Relaxed crystal structures

YbCdSn (P-62m), relaxed in r2SCAN:
{"group": "P-62m", "cell": {"a": 7.598, "c": 4.629}, "sites": [["Yb", "3f", 0.4238, 0, 0], ["Cd", "3g", 0.7497, 0, 0.5], ["Sn", "1a", 0, 0, 0], ["Sn", "2d", "1/3", "2/3", 0.5]]}

YbCuAs (P63/mmc), relaxed in r2SCAN:
{"group": "P6_3/mmc", "cell": {"a": 4.136, "c": 7.71}, "sites": [["Yb", "2a", 0, 0, 0], ["Cu", "2d", "1/3", "2/3", 0.75], ["As", "2c", "1/3", "2/3", 0.25]]}

YbAl2 (Fd-3m), relaxed in r2SCAN:
{"group": "Fd-3m", "origin": 2, "cell": {"a": 7.826}, "sites": [["Yb", "8a", 0.125, 0.125, 0.125], ["Al", "16d", 0.5, 0.5, 0.5]]}

Yb2RhCu3 (R-3m), relaxed in r2SCAN:
{"group": "R-3m", "cell": {"a": 5.068, "c": 13.213}, "sites": [["Yb", "6c", 0, 0, 0.3744], ["Rh", "3a", 0, 0, 0], ["Cu", "9d", 0.5, 0, 0.5]]}

Yb2RhAg3 (R-3m), relaxed in r2SCAN:
{"group": "R-3m", "cell": {"a": 5.442, "c": 13.995}, "sites": [["Yb", "6c", 0, 0, 0.3713], ["Rh", "3a", 0, 0, 0], ["Ag", "9d", 0.5, 0, 0.5]]}

Yb2PdCu2Zn4 (C2/m), relaxed in r2SCAN:
{"group": "C2/m", "cell": {"a": 5.077, "b": 9.164, "c": 6.61, "beta": 104.1}, "sites": [["Yb", "4i", 0.0871, 0, 0.2608], ["Zn", "8j", 0.1037, 0.3248, 0.3351], ["Cu", "4e", 0.25, 0.25, 0], ["Pd", "2b", 0, 0.5, 0]]}

Yb2PdAg2Zn4 (P1), relaxed in r2SCAN:
{"group": "P1", "cell": {"a": 5.271, "b": 5.242, "c": 6.983, "alpha": 81.25, "beta": 105.29, "gamma": 120.65}, "sites": [["Yb", "1a", 0.085, 0, 0.268], ["Yb", "1a", 0.9005, 0.0113, 0.7272], ["Ag", "1a", 0.4353, 0.6642, 0.3433], ["Ag", "1a", 0.7715, 0.3353, 0.34], ["Pd", "1a", 0.2151, 0.6947, 0.6626], ["Zn", "1a", 0.5504, 0.3398, 0.6547], ["Zn", "1a", 0.489, 0.5091, -0.0099], ["Zn", "1a", -0.011, 0.5082, -0.0114], ["Zn", "1a", 0.4909, 0.0081, -0.0066]]}

Yb2NiAg2Zn4 (Cm), relaxed in r2SCAN:
{"group": "Cm", "cell": {"a": 5.277, "b": 8.825, "c": 6.857, "beta": 104.68}, "sites": [["Yb", "2a", 0.092, 0, 0.268], ["Yb", "2a", 0.9201, 0, 0.7484], ["Ag", "4b", 0.1182, 0.3336, 0.3606], ["Zn", "4b", 0.897, 0.3442, 0.6771], ["Zn", "4b", 0.2533, 0.2503, 0.0063], ["Ni", "2a", 0.0023, 0.5, 1.0021]]}
